Relaxed structures from a DFT study of the reaction Ga* + WF6(g) → [1 W in Ga's place, with 3 F adsorbed]* + GaF3(g) at a top Ga atom (originally bonded to 3 O) on bare β-Ga2O3(010)

They can include metastable forms and reference structures, such as a clean host or a free molecule. Learned potentials proposed many of the starting structures, and made any amorphous part.

A slab (F3Ga47O72W), relaxed in r2SCAN+rVV10 with the first 40 atoms held:
123
Lattice="11.595 0 0 -2.9132 11.8541 0 0 0 27.5" pbc="T T F"
O 1.456 0.069 6.014
O 7.253 0.069 6.014
O 1.499 3.641 6.036
O 7.296 3.641 6.036
O 4.134 3.983 6
O 9.931 3.983 6
O -1.263 7.878 6
O 4.535 7.878 6
O 1.372 8.219 6.035
O 7.17 8.219 6.035
O 1.416 11.791 6.014
O 7.213 11.791 6.014
Ga 1.415 1.8 6.404
Ga 7.213 1.8 6.404
Ga -0.049 4.481 6.366
Ga 5.748 4.481 6.366
Ga 2.92 7.38 6.366
Ga 8.718 7.38 6.366
Ga 1.456 10.06 6.404
Ga 7.253 10.06 6.404
Ga 4.34 0.983 7.488
Ga 10.137 0.983 7.488
Ga 3.006 4.064 7.471
Ga 8.803 4.064 7.471
Ga -0.135 7.796 7.471
Ga 5.663 7.796 7.471
Ga -1.469 10.877 7.488
Ga 4.329 10.877 7.488
O 0.099 5.854 7.574
O 5.896 5.854 7.574
O 2.772 6.006 7.574
O 8.57 6.006 7.574
O 0.068 2.008 7.723
O 5.866 2.008 7.723
O 2.818 2.07 7.684
O 8.616 2.07 7.684
O 0.053 9.79 7.684
O 5.85 9.79 7.684
O 2.803 9.852 7.722
O 8.6 9.852 7.722
O 4.215 4.078 9.025
O 9.99 4.09 9.043
O -1.322 7.787 9.041
O 4.317 0.021 9.119
O 10.093 0.003 9.09
O 1.565 3.873 9.12
O 7.372 3.876 9.115
O 4.458 7.78 9.052
O 1.305 7.982 9.126
O 7.087 7.993 9.144
O -1.413 11.845 9.104
Ga 7.127 1.874 9.194
Ga 0.025 4.918 9.19
Ga 5.825 4.93 9.182
Ga 2.846 6.921 9.198
Ga 8.644 6.966 9.188
Ga 1.561 9.968 9.23
Ga 7.318 9.958 9.236
O 4.379 11.816 9.16
Ga 1.345 1.892 9.269
Ga 3.041 3.975 10.503
Ga 8.813 4.09 10.511
Ga -0.157 7.823 10.527
Ga 10.134 0.974 10.633
O 2.804 2.072 10.585
O 8.596 2.056 10.61
Ga 5.6 7.859 10.563
Ga 4.321 1.034 10.661
O 5.945 1.896 10.718
O 0.043 5.926 10.7
O 2.826 5.878 10.694
O 5.84 5.952 10.684
O 8.581 5.982 10.715
O 0.12 9.792 10.665
O 5.885 9.778 10.673
O 2.747 9.971 10.732
O 8.603 9.959 10.673
Ga -1.397 10.889 10.656
O 0.126 1.847 10.754
Ga 4.357 10.838 10.754
O 4.232 3.884 12.04
O 10.009 3.978 12.023
O -1.395 7.893 12.048
Ga 7.31 1.933 12.057
O 7.261 3.867 12.052
O 4.457 7.836 12.113
O 1.412 7.961 12.101
O 6.994 11.778 12.145
O 4.221 0.01 12.234
O 1.378 3.783 12.205
Ga 5.732 4.932 12.24
Ga 1.538 9.917 12.221
O 1.545 0 12.256
O 7.162 0.057 12.342
Ga -0.056 4.972 12.317
Ga 2.903 6.85 12.298
O 7.161 8.096 12.34
Ga 7.634 9.974 12.278
Ga 8.658 6.914 12.356
Ga 0.995 1.875 12.498
Ga 2.884 4.076 13.353
Ga 8.692 4.103 13.357
Ga -0.045 7.729 13.355
Ga 5.697 7.575 13.511
O 3.041 9.958 13.543
O 8.431 2.276 13.625
O 0.146 9.549 13.646
Ga 9.79 0.944 13.728
Ga -1.339 10.657 13.701
Ga 3.85 0.919 13.787
O 2.717 2.299 13.791
O 2.883 5.803 13.762
O 5.83 5.827 13.776
O 8.67 5.822 13.792
O -0.005 6.015 13.788
O 8.606 10.04 13.831
O -0.214 1.726 13.864
W 3.875 11.342 14.277
O 5.619 0.88 14.433
F 5.476 8.939 14.601
O 5.64 11.647 14.574
F -0.254 11.76 14.846
F 3.59 10.789 16.019

A slab (F3Ga47O72W), relaxed in r2SCAN+rVV10 with the first 40 atoms held:
123
Lattice="11.595 0 0 -2.9132 11.8541 0 0 0 27.5" pbc="T T F"
O 1.456 0.069 6.014
O 7.253 0.069 6.014
O 1.499 3.641 6.036
O 7.296 3.641 6.036
O 4.134 3.983 6
O 9.931 3.983 6
O -1.263 7.878 6
O 4.535 7.878 6
O 1.372 8.219 6.035
O 7.17 8.219 6.035
O 1.416 11.791 6.014
O 7.213 11.791 6.014
Ga 1.415 1.8 6.404
Ga 7.213 1.8 6.404
Ga -0.049 4.481 6.366
Ga 5.748 4.481 6.366
Ga 2.92 7.38 6.366
Ga 8.718 7.38 6.366
Ga 1.456 10.06 6.404
Ga 7.253 10.06 6.404
Ga 4.34 0.983 7.488
Ga 10.137 0.983 7.488
Ga 3.006 4.064 7.471
Ga 8.803 4.064 7.471
Ga -0.135 7.796 7.471
Ga 5.663 7.796 7.471
Ga -1.469 10.877 7.488
Ga 4.329 10.877 7.488
O 0.099 5.854 7.574
O 5.896 5.854 7.574
O 2.772 6.006 7.574
O 8.57 6.006 7.574
O 0.068 2.008 7.723
O 5.866 2.008 7.723
O 2.818 2.07 7.684
O 8.616 2.07 7.684
O 0.053 9.79 7.684
O 5.85 9.79 7.684
O 2.803 9.852 7.722
O 8.6 9.852 7.722
O 4.205 4.077 9.04
O -1.331 7.79 9.039
O 4.441 7.787 9.021
O 1.505 0.001 9.098
O 4.311 0.02 9.105
O 10.101 0.014 9.1
O 1.557 3.881 9.109
O 7.343 3.858 9.147
O 9.963 4.086 9.056
O 1.293 7.989 9.113
O 7.092 7.99 9.138
Ga 7.132 1.865 9.238
Ga 0.003 4.912 9.187
Ga 5.811 4.936 9.192
Ga 2.827 6.932 9.182
Ga 8.646 6.952 9.196
Ga 1.557 9.968 9.227
Ga 7.33 9.968 9.246
O 4.384 11.813 9.156
Ga 1.34 1.901 9.256
Ga 3.006 3.998 10.513
Ga 8.777 4.054 10.534
Ga -0.162 7.837 10.525
Ga 5.588 7.873 10.502
Ga 4.314 1.029 10.635
Ga 10.126 0.998 10.642
O 2.801 2.079 10.594
O 5.891 9.773 10.636
O 0.124 1.881 10.734
O 8.559 2.03 10.683
O 0.026 5.939 10.68
O 2.823 5.906 10.68
O 5.836 5.974 10.691
O 8.559 5.969 10.724
O 0.122 9.806 10.662
O 2.741 9.976 10.72
O 8.633 9.961 10.676
Ga 4.36 10.812 10.726
Ga -1.381 10.912 10.655
O 5.982 1.779 10.791
O 4.22 3.929 12.038
O 9.999 3.991 12.023
O -1.405 7.898 12.041
O 7.224 3.846 12.091
O 1.409 3.859 12.123
O 4.436 7.886 12.052
O 1.381 7.969 12.074
O 4.239 0.021 12.208
Ga 7.208 1.872 12.242
Ga 1.536 9.934 12.236
O 7.118 11.807 12.17
O 1.57 0.037 12.251
Ga 5.734 4.948 12.256
Ga -0.071 4.991 12.295
Ga 2.883 6.888 12.267
Ga 7.766 10.019 12.328
Ga 1.047 1.934 12.444
Ga 8.661 6.91 12.355
O 7.216 8.161 12.39
O 4.442 11.718 12.452
Ga 2.867 4.151 13.341
Ga 8.681 4.109 13.356
Ga 5.697 7.636 13.412
Ga -0.062 7.739 13.352
O 2.906 10.008 13.548
Ga 3.905 1.091 13.633
O 8.467 2.292 13.646
Ga 9.904 1.056 13.721
O 0.144 9.544 13.66
Ga -1.245 10.739 13.729
F 5.65 1.675 13.823
O -0.133 1.879 13.833
O 2.673 2.374 13.758
O 8.646 5.828 13.796
O 2.882 5.875 13.756
O 5.804 5.912 13.769
O -0.015 6.02 13.776
O 8.704 10.101 13.894
W 4.443 10.739 14.18
O 5.362 9.21 14.336
O 5.895 11.758 14.644
F -0.028 11.841 14.78
F 3.607 11.191 15.756

A slab (F3Ga47O72W), relaxed in r2SCAN+rVV10 with the first 40 atoms held:
123
Lattice="11.595 0 0 -2.9132 11.8541 0 0 0 27.5" pbc="T T F"
O 1.456 0.069 6.014
O 7.253 0.069 6.014
O 1.499 3.641 6.036
O 7.296 3.641 6.036
O 4.134 3.983 6
O 9.931 3.983 6
O -1.263 7.878 6
O 4.535 7.878 6
O 1.372 8.219 6.035
O 7.17 8.219 6.035
O 1.416 11.791 6.014
O 7.213 11.791 6.014
Ga 1.415 1.8 6.404
Ga 7.213 1.8 6.404
Ga -0.049 4.481 6.366
Ga 5.748 4.481 6.366
Ga 2.92 7.38 6.366
Ga 8.718 7.38 6.366
Ga 1.456 10.06 6.404
Ga 7.253 10.06 6.404
Ga 4.34 0.983 7.488
Ga 10.137 0.983 7.488
Ga 3.006 4.064 7.471
Ga 8.803 4.064 7.471
Ga -0.135 7.796 7.471
Ga 5.663 7.796 7.471
Ga -1.469 10.877 7.488
Ga 4.329 10.877 7.488
O 0.099 5.854 7.574
O 5.896 5.854 7.574
O 2.772 6.006 7.574
O 8.57 6.006 7.574
O 0.068 2.008 7.723
O 5.866 2.008 7.723
O 2.818 2.07 7.684
O 8.616 2.07 7.684
O 0.053 9.79 7.684
O 5.85 9.79 7.684
O 2.803 9.852 7.722
O 8.6 9.852 7.722
O 4.207 4.082 9.045
O 9.969 4.094 9.05
O -1.341 7.77 9.038
O 4.427 7.792 9.009
O 1.507 0.005 9.093
O 4.303 0.018 9.107
O 10.098 0.019 9.107
O 1.566 3.883 9.11
O 1.284 7.983 9.111
O 7.091 7.983 9.127
O 4.372 11.825 9.139
O 7.336 3.867 9.17
Ga 0.012 4.908 9.185
Ga 5.809 4.946 9.205
Ga 2.819 6.93 9.181
Ga 8.634 6.933 9.204
Ga 1.547 9.965 9.214
Ga 7.332 9.966 9.247
Ga 1.334 1.908 9.252
Ga 7.121 1.878 9.277
Ga 3.023 4.008 10.526
Ga 8.801 4.034 10.532
Ga -0.178 7.805 10.52
Ga 5.57 7.88 10.486
Ga 4.296 1.018 10.648
Ga 10.111 1.03 10.635
O 2.787 2.085 10.618
O 0.1 9.779 10.637
O 5.887 9.761 10.595
Ga -1.395 10.899 10.637
O 0.127 1.894 10.73
O 8.552 2.065 10.681
O 0.041 5.917 10.692
O 2.823 5.912 10.681
O 5.842 6.005 10.698
O 8.544 5.952 10.74
O 2.725 9.972 10.727
O 8.621 9.959 10.683
Ga 4.359 10.775 10.654
O 5.964 1.77 10.823
O 4.269 3.989 12.03
O 10.012 3.993 12.029
O -1.421 7.879 12.03
O 4.39 7.936 12.031
O 1.375 7.962 12.089
O 1.546 0.009 12.222
O 1.462 3.844 12.152
O 7.161 3.85 12.216
Ga 1.43 9.924 12.175
O 1.254 11.835 12.182
O 7.134 11.838 12.18
Ga -0.036 4.961 12.309
Ga 5.743 5.056 12.312
Ga 2.88 6.871 12.28
Ga 1.172 1.907 12.393
Ga 7.052 1.9 12.401
Ga 8.628 6.922 12.365
O 7.227 8.229 12.421
Ga 7.807 10.065 12.363
O 4.542 11.672 12.352
Ga 2.937 4.112 13.36
Ga 8.695 4.12 13.361
Ga -0.089 7.723 13.351
Ga 5.656 7.833 13.405
O 8.547 2.296 13.64
O 0.107 9.53 13.635
O 2.746 10.095 13.647
Ga 4.167 1.031 13.716
Ga 10.01 1.147 13.656
O 2.884 2.313 13.708
O 0.01 1.878 13.821
O 2.881 5.846 13.761
O 8.636 5.837 13.803
O -0.016 6.007 13.78
O 5.784 6.102 13.776
Ga -1.219 10.796 13.754
O 5.999 1.118 13.89
O 8.722 10.17 13.937
O 5.268 9.53 14.131
W 4.186 10.98 14.063
F 8.926 0.032 14.72
F 0.045 11.823 14.777
F 3.782 11.305 15.835

A slab (F3Ga47O72W), relaxed in r2SCAN+rVV10 with the first 40 atoms held:
123
Lattice="11.595 0 0 -2.9132 11.8541 0 0 0 27.5" pbc="T T F"
O 1.456 0.069 6.014
O 7.253 0.069 6.014
O 1.499 3.641 6.036
O 7.296 3.641 6.036
O 4.134 3.983 6
O 9.931 3.983 6
O -1.263 7.878 6
O 4.535 7.878 6
O 1.372 8.219 6.035
O 7.17 8.219 6.035
O 1.416 11.791 6.014
O 7.213 11.791 6.014
Ga 1.415 1.8 6.404
Ga 7.213 1.8 6.404
Ga -0.049 4.481 6.366
Ga 5.748 4.481 6.366
Ga 2.92 7.38 6.366
Ga 8.718 7.38 6.366
Ga 1.456 10.06 6.404
Ga 7.253 10.06 6.404
Ga 4.34 0.983 7.488
Ga 10.137 0.983 7.488
Ga 3.006 4.064 7.471
Ga 8.803 4.064 7.471
Ga -0.135 7.796 7.471
Ga 5.663 7.796 7.471
Ga -1.469 10.877 7.488
Ga 4.329 10.877 7.488
O 0.099 5.854 7.574
O 5.896 5.854 7.574
O 2.772 6.006 7.574
O 8.57 6.006 7.574
O 0.068 2.008 7.723
O 5.866 2.008 7.723
O 2.818 2.07 7.684
O 8.616 2.07 7.684
O 0.053 9.79 7.684
O 5.85 9.79 7.684
O 2.803 9.852 7.722
O 8.6 9.852 7.722
O 4.203 4.075 9.038
O -1.333 7.788 9.041
O 4.442 7.789 9.02
O 1.507 0.004 9.093
O 4.305 0.022 9.111
O 10.102 0.014 9.1
O 1.56 3.878 9.111
O 7.347 3.861 9.148
O 9.96 4.086 9.059
O 1.287 7.988 9.106
O 7.094 7.992 9.144
Ga 7.135 1.869 9.239
Ga 0.003 4.905 9.185
Ga 5.81 4.933 9.191
Ga 2.827 6.937 9.179
Ga 8.643 6.947 9.204
Ga 1.552 9.967 9.209
O 4.382 11.815 9.155
Ga 1.345 1.903 9.253
Ga 7.325 9.967 9.251
Ga 3.012 4.006 10.517
Ga 8.778 4.057 10.544
Ga -0.166 7.82 10.525
Ga 5.585 7.87 10.508
Ga 4.321 1.024 10.648
Ga 10.126 1.002 10.639
O 2.805 2.074 10.612
O 5.884 9.773 10.633
Ga -1.387 10.916 10.646
O 0.135 1.87 10.732
O 8.558 2.028 10.685
O 0.023 5.928 10.68
O 2.826 5.914 10.675
O 5.853 5.976 10.683
O 8.567 5.976 10.741
O 0.116 9.807 10.652
O 2.736 9.979 10.702
O 8.635 9.961 10.679
Ga 4.359 10.812 10.723
O 5.977 1.795 10.778
O 4.238 3.956 12.026
O 10.016 3.975 12.025
O 1.373 7.956 12.041
O 1.435 3.867 12.117
O 7.245 3.853 12.1
O -1.405 7.899 12.053
O 4.456 7.88 12.054
O 1.616 0.037 12.238
O 4.306 0.009 12.243
Ga 1.492 9.923 12.169
O 7.112 11.796 12.163
Ga 7.18 1.891 12.252
Ga -0.058 4.983 12.297
Ga 5.754 4.971 12.262
Ga 2.897 6.897 12.263
Ga 7.808 10.019 12.349
Ga 1.105 1.938 12.42
Ga 8.652 6.913 12.384
O 7.221 8.187 12.452
O 4.375 11.725 12.463
Ga 2.897 4.16 13.34
Ga -0.047 7.737 13.348
Ga 8.704 4.089 13.364
F 2.952 9.761 13.393
Ga 5.674 7.674 13.479
O 8.495 2.258 13.643
O 0.194 9.551 13.642
Ga 3.969 1.107 13.655
Ga 9.965 1.064 13.699
F 5.66 1.869 13.709
O 2.716 2.377 13.744
Ga -1.19 10.76 13.731
O -0.075 1.882 13.812
O 8.678 5.807 13.808
O 2.894 5.886 13.752
O 5.836 5.935 13.766
O 0.008 6.019 13.774
O 8.762 10.124 13.9
W 4.576 10.816 14.193
O 5.21 9.13 14.496
O 6.075 11.684 14.673
F 0.019 11.852 14.783
O 3.489 11.345 15.389

A slab (F3Ga47O72W), relaxed in r2SCAN+rVV10 with the first 40 atoms held:
123
Lattice="11.595 0 0 -2.9132 11.8541 0 0 0 27.5" pbc="T T F"
O 1.456 0.069 6.014
O 7.253 0.069 6.014
O 1.499 3.641 6.036
O 7.296 3.641 6.036
O 4.134 3.983 6
O 9.931 3.983 6
O -1.263 7.878 6
O 4.535 7.878 6
O 1.372 8.219 6.035
O 7.17 8.219 6.035
O 1.416 11.791 6.014
O 7.213 11.791 6.014
Ga 1.415 1.8 6.404
Ga 7.213 1.8 6.404
Ga -0.049 4.481 6.366
Ga 5.748 4.481 6.366
Ga 2.92 7.38 6.366
Ga 8.718 7.38 6.366
Ga 1.456 10.06 6.404
Ga 7.253 10.06 6.404
Ga 4.34 0.983 7.488
Ga 10.137 0.983 7.488
Ga 3.006 4.064 7.471
Ga 8.803 4.064 7.471
Ga -0.135 7.796 7.471
Ga 5.663 7.796 7.471
Ga -1.469 10.877 7.488
Ga 4.329 10.877 7.488
O 0.099 5.854 7.574
O 5.896 5.854 7.574
O 2.772 6.006 7.574
O 8.57 6.006 7.574
O 0.068 2.008 7.723
O 5.866 2.008 7.723
O 2.818 2.07 7.684
O 8.616 2.07 7.684
O 0.053 9.79 7.684
O 5.85 9.79 7.684
O 2.803 9.852 7.722
O 8.6 9.852 7.722
O 4.203 4.078 9.041
O -1.331 7.787 9.041
O 4.449 7.787 9.029
O 1.504 0.003 9.094
O 4.303 0.02 9.11
O 10.098 0.011 9.093
O 1.562 3.88 9.107
O 7.344 3.861 9.149
O 9.963 4.078 9.056
O 1.291 7.989 9.108
O 7.096 7.99 9.147
O 4.381 11.819 9.15
Ga 7.129 1.873 9.239
Ga 0.004 4.903 9.183
Ga 5.809 4.938 9.196
Ga 2.832 6.938 9.181
Ga 8.646 6.946 9.203
Ga 1.554 9.966 9.219
Ga 7.329 9.963 9.247
Ga 1.345 1.904 9.251
Ga 3.008 4.011 10.519
Ga 8.782 4.047 10.539
Ga -0.162 7.818 10.527
Ga 5.593 7.871 10.522
Ga 4.314 1.025 10.643
Ga 10.124 1.008 10.621
O 2.799 2.078 10.614
O 5.889 9.778 10.638
Ga -1.386 10.91 10.647
O 0.127 1.883 10.724
O 8.553 2.032 10.684
O 0.015 5.921 10.678
O 2.83 5.92 10.68
O 5.847 5.975 10.695
O 8.564 5.958 10.731
O 0.118 9.805 10.656
O 2.739 9.98 10.716
O 8.632 9.961 10.674
Ga 4.36 10.817 10.711
O 5.971 1.794 10.777
O 4.228 3.958 12.034
O 10.006 3.963 12.031
O -1.415 7.884 12.04
O 1.355 7.948 12.045
O 7.229 3.843 12.119
O 1.429 3.871 12.111
O 4.453 7.894 12.071
O 7.108 11.802 12.144
O 1.6 0.04 12.234
O 4.285 0.013 12.231
Ga 1.489 9.913 12.2
Ga 7.164 1.886 12.259
Ga -0.069 4.979 12.295
Ga 5.745 4.971 12.274
Ga 2.891 6.908 12.268
Ga 7.775 10.011 12.331
Ga 1.101 1.942 12.41
Ga 8.648 6.897 12.368
O 7.216 8.164 12.405
O 4.414 11.745 12.454
Ga 2.883 4.167 13.342
Ga -0.072 7.728 13.349
Ga 8.691 4.081 13.37
Ga 5.696 7.682 13.481
O 2.872 9.815 13.508
Ga 3.936 1.107 13.64
Ga 9.959 1.087 13.641
O 0.137 9.538 13.642
F 5.639 1.844 13.709
O 8.484 2.242 13.658
O 2.696 2.385 13.746
Ga -1.232 10.755 13.724
O -0.077 1.884 13.807
O 8.664 5.803 13.802
O 2.882 5.892 13.756
O 5.824 5.941 13.775
O -0.011 6.01 13.775
O 8.72 10.12 13.886
W 4.316 10.664 14.087
O 5.361 9.201 14.46
F 6.169 11.649 14.624
F -0.006 11.847 14.769
O 3.694 11.448 15.46

A slab (F3Ga47O72W), relaxed in r2SCAN+rVV10 with the first 40 atoms held:
123
Lattice="11.595 0 0 -2.9132 11.8541 0 0 0 27.5" pbc="T T F"
O 1.456 0.069 6.014
O 7.253 0.069 6.014
O 1.499 3.641 6.036
O 7.296 3.641 6.036
O 4.134 3.983 6
O 9.931 3.983 6
O -1.263 7.878 6
O 4.535 7.878 6
O 1.372 8.219 6.035
O 7.17 8.219 6.035
O 1.416 11.791 6.014
O 7.213 11.791 6.014
Ga 1.415 1.8 6.404
Ga 7.213 1.8 6.404
Ga -0.049 4.481 6.366
Ga 5.748 4.481 6.366
Ga 2.92 7.38 6.366
Ga 8.718 7.38 6.366
Ga 1.456 10.06 6.404
Ga 7.253 10.06 6.404
Ga 4.34 0.983 7.488
Ga 10.137 0.983 7.488
Ga 3.006 4.064 7.471
Ga 8.803 4.064 7.471
Ga -0.135 7.796 7.471
Ga 5.663 7.796 7.471
Ga -1.469 10.877 7.488
Ga 4.329 10.877 7.488
O 0.099 5.854 7.574
O 5.896 5.854 7.574
O 2.772 6.006 7.574
O 8.57 6.006 7.574
O 0.068 2.008 7.723
O 5.866 2.008 7.723
O 2.818 2.07 7.684
O 8.616 2.07 7.684
O 0.053 9.79 7.684
O 5.85 9.79 7.684
O 2.803 9.852 7.722
O 8.6 9.852 7.722
O 4.214 4.074 9.026
O -1.328 7.784 9.044
O 4.426 7.794 9.008
O 4.31 0.031 9.134
O 10.094 0.023 9.116
O 1.564 3.863 9.127
O 7.358 3.873 9.143
O 9.968 4.091 9.056
O 1.279 7.979 9.098
O 7.09 8.001 9.131
O -1.407 11.849 9.095
O 4.383 11.824 9.135
Ga 7.137 1.881 9.226
Ga 0.015 4.9 9.185
Ga 5.816 4.936 9.191
Ga 2.817 6.931 9.183
Ga 8.64 6.962 9.195
Ga 1.529 9.971 9.198
Ga 1.345 1.894 9.27
Ga 7.321 9.973 9.251
Ga 3.046 3.988 10.516
Ga 8.799 4.099 10.54
Ga -0.16 7.789 10.53
Ga 5.563 7.874 10.492
O 2.816 2.065 10.62
O 0.108 9.79 10.645
O 5.867 9.765 10.608
Ga 4.333 10.762 10.638
Ga -1.392 10.898 10.644
Ga 4.325 1.009 10.71
Ga 10.125 1.002 10.669
O 8.563 2.053 10.685
O 0.047 5.898 10.695
O 2.817 5.889 10.667
O 5.865 6.005 10.666
O 8.576 6.011 10.742
O 2.718 9.944 10.681
O 8.609 9.982 10.698
O 0.151 1.832 10.77
O 5.986 1.802 10.758
O 4.298 3.988 11.988
O 10.051 3.996 12.019
O -1.412 7.906 12.048
O 1.36 7.915 12.037
O 4.417 7.866 12.032
O 7.285 3.966 12.068
Ga 7.183 2.042 12.197
O 1.484 3.779 12.207
Ga 1.456 9.894 12.151
O -1.283 11.843 12.24
O 7.053 11.801 12.214
Ga 0.016 4.941 12.316
Ga 5.764 5.057 12.275
Ga 2.881 6.834 12.278
O 1.433 11.826 12.286
Ga 8.627 6.957 12.385
Ga 7.814 10.052 12.385
O 4.363 11.682 12.383
Ga 1.173 1.862 12.463
O 7.202 8.242 12.479
Ga -0.064 7.711 13.346
Ga 3.012 4.032 13.367
Ga 8.749 4.159 13.351
F 2.903 9.671 13.364
F 5.756 2.084 13.532
Ga 5.616 7.79 13.471
O 8.518 2.329 13.596
O 0.178 9.52 13.641
Ga 9.933 1.092 13.727
O 2.919 5.782 13.74
O -0.044 1.794 13.85
O 2.954 2.236 13.754
O 8.687 5.864 13.82
O 0.021 5.998 13.78
O 5.841 6.048 13.767
Ga -1.181 10.761 13.769
Ga 4.26 0.918 13.877
O 8.748 10.168 13.944
W 4.354 10.983 14.091
O 5.114 9.331 14.393
O 8.677 0.027 14.72
O 2.917 11.72 14.86
F -0.01 11.784 14.859
